Relaxed crystal structures

Ta4Mo (I4/m), relaxed in r2SCAN:
{"group": "I4/m", "cell": {"a": 7.354, "c": 3.241}, "sites": [["Ta", "8h", 0.2094, 0.4081, 0], ["Mo", "2a", 0, 0, 0]]}

Ba3Ca (P63/mmc), relaxed in r2SCAN:
{"group": "P6_3/mmc", "cell": {"a": 8.892, "c": 7.053}, "sites": [["Ba", "6h", 0.8293, 0.6586, 0.25], ["Ca", "2c", "1/3", "2/3", 0.25]]}

Ta4Mo (I4/mmm), relaxed in r2SCAN:
{"group": "I4/mmm", "cell": {"a": 3.256, "c": 16.481}, "sites": [["Ta", "4e", 0, 0, 0.1993], ["Ta", "4e", 0, 0, 0.4047], ["Mo", "2a", 0, 0, 0]]}
